Relaxed structures: NbW2MoB4

In NbW2MoB4, one B atom in 12 (site 1 of 3) was replaced by C, Al or Ga. All runs used one cell of 24 atoms, in which the atoms and the lattice relaxed.

C substituting for B (site 1 of 3) in NbW2MoB4 (Amm2), 1 in 12, relaxed in r2SCAN (VASP):
{"group": "Amm2", "cell": {"a": 6.196, "b": 9.573, "c": 8.521}, "sites": [["B", "2b", 0.5, 0, 0.2927], ["B", "4c", 0.2524, 0, 0.4128], ["B", "4d", 0, 0.1659, 0.7922], ["B", "4e", 0.5, 0.1664, 0.7921], ["B", "8f", 0.2517, 0.166, 0.9123], ["C", "2a", 0, 0, 0.2955], ["Mo", "2b", 0.5, 0, 0.9988], ["Mo", "4e", 0.5, 0.1675, 0.4992], ["Nb", "2a", 0, 0, 0.0014], ["Nb", "4d", 0, 0.1663, 0.4979], ["W", "4c", 0.2534, 0, 0.7088], ["W", "8f", 0.2539, 0.167, 0.2098]]}

C substituting for B (site 1 of 3) in NbW2MoB4 (Amm2), 1 in 12, relaxed in PBEsol (VASP):
{"group": "Amm2", "cell": {"a": 6.169, "b": 9.532, "c": 8.488}, "sites": [["B", "2b", 0.5, 0, 0.2925], ["B", "4c", 0.2524, 0, 0.4134], ["B", "4d", 0, 0.1659, 0.7922], ["B", "4e", 0.5, 0.1666, 0.7917], ["B", "8f", 0.2517, 0.1661, 0.9128], ["C", "2a", 0, 0, 0.2955], ["Mo", "2b", 0.5, 0, 0.9985], ["Mo", "4e", 0.5, 0.1676, 0.499], ["Nb", "2a", 0, 0, 0.0013], ["Nb", "4d", 0, 0.1661, 0.4978], ["W", "4c", 0.2532, 0, 0.7085], ["W", "8f", 0.253, 0.1665, 0.2096]]}

Al substituting for B (site 1 of 3) in NbW2MoB4 (Amm2), 1 in 12, relaxed in r2SCAN (VASP):
{"group": "Amm2", "cell": {"a": 6.314, "b": 9.655, "c": 8.65}, "sites": [["Al", "2a", 0, 0, 0.2806], ["B", "2b", 0.5, 0, 0.2944], ["B", "4c", 0.2655, 0, 0.4241], ["B", "4d", 0, 0.1679, 0.7905], ["B", "4e", 0.5, 0.1625, 0.7968], ["B", "8f", 0.2514, 0.166, 0.9113], ["Mo", "2b", 0.5, 0, 0.9995], ["Mo", "4e", 0.5, 0.1684, 0.4989], ["Nb", "2a", 0, 0, 0.9888], ["Nb", "4d", 0, 0.1701, 0.5034], ["W", "4c", 0.2557, 0, 0.7094], ["W", "8f", 0.2672, 0.1744, 0.2071]]}

Al substituting for B (site 1 of 3) in NbW2MoB4 (Amm2), 1 in 12, relaxed in PBEsol (VASP):
{"group": "Amm2", "cell": {"a": 6.29, "b": 9.61, "c": 8.617}, "sites": [["Al", "2a", 0, 0, 0.2801], ["B", "2b", 0.5, 0, 0.2942], ["B", "4c", 0.2654, 0, 0.4248], ["B", "4d", 0, 0.1683, 0.7904], ["B", "4e", 0.5, 0.1623, 0.797], ["B", "8f", 0.2515, 0.166, 0.9118], ["Mo", "2b", 0.5, 0, 0.9993], ["Mo", "4e", 0.5, 0.1684, 0.4987], ["Nb", "2a", 0, 0, 0.9887], ["Nb", "4d", 0, 0.1702, 0.5035], ["W", "4c", 0.2557, 0, 0.709], ["W", "8f", 0.2684, 0.1746, 0.2066]]}

Ga substituting for B (site 1 of 3) in NbW2MoB4 (Amm2), 1 in 12, relaxed in r2SCAN (VASP) (doubtful: two programs disagree under PBEsol):
{"group": "Amm2", "cell": {"a": 6.309, "b": 9.682, "c": 8.644}, "sites": [["B", "2b", 0.5, 0, 0.2941], ["B", "4c", 0.2665, 0, 0.4247], ["B", "4d", 0, 0.1676, 0.7903], ["B", "4e", 0.5, 0.1621, 0.7968], ["B", "8f", 0.2517, 0.1657, 0.9115], ["Ga", "2a", 0, 0, 0.2798], ["Mo", "2b", 0.5, 0, 0.9996], ["Mo", "4e", 0.5, 0.1684, 0.4989], ["Nb", "2a", 0, 0, 0.9887], ["Nb", "4d", 0, 0.1712, 0.5037], ["W", "4c", 0.2558, 0, 0.709], ["W", "8f", 0.2686, 0.1764, 0.207]]}

Ga substituting for B (site 1 of 3) in NbW2MoB4 (Amm2), 1 in 12, relaxed in PBEsol (VASP) (doubtful: two programs disagree under PBEsol):
{"group": "Amm2", "cell": {"a": 6.282, "b": 9.638, "c": 8.612}, "sites": [["B", "2b", 0.5, 0, 0.2936], ["B", "4c", 0.2662, 0, 0.4251], ["B", "4d", 0, 0.1677, 0.7903], ["B", "4e", 0.5, 0.1618, 0.797], ["B", "8f", 0.2517, 0.1657, 0.9121], ["Ga", "2a", 0, 0, 0.2795], ["Mo", "2b", 0.5, 0, 0.9995], ["Mo", "4e", 0.5, 0.1681, 0.4985], ["Nb", "2a", 0, 0, 0.9888], ["Nb", "4d", 0, 0.1711, 0.5037], ["W", "4c", 0.2558, 0, 0.7087], ["W", "8f", 0.2693, 0.1765, 0.2066]]}
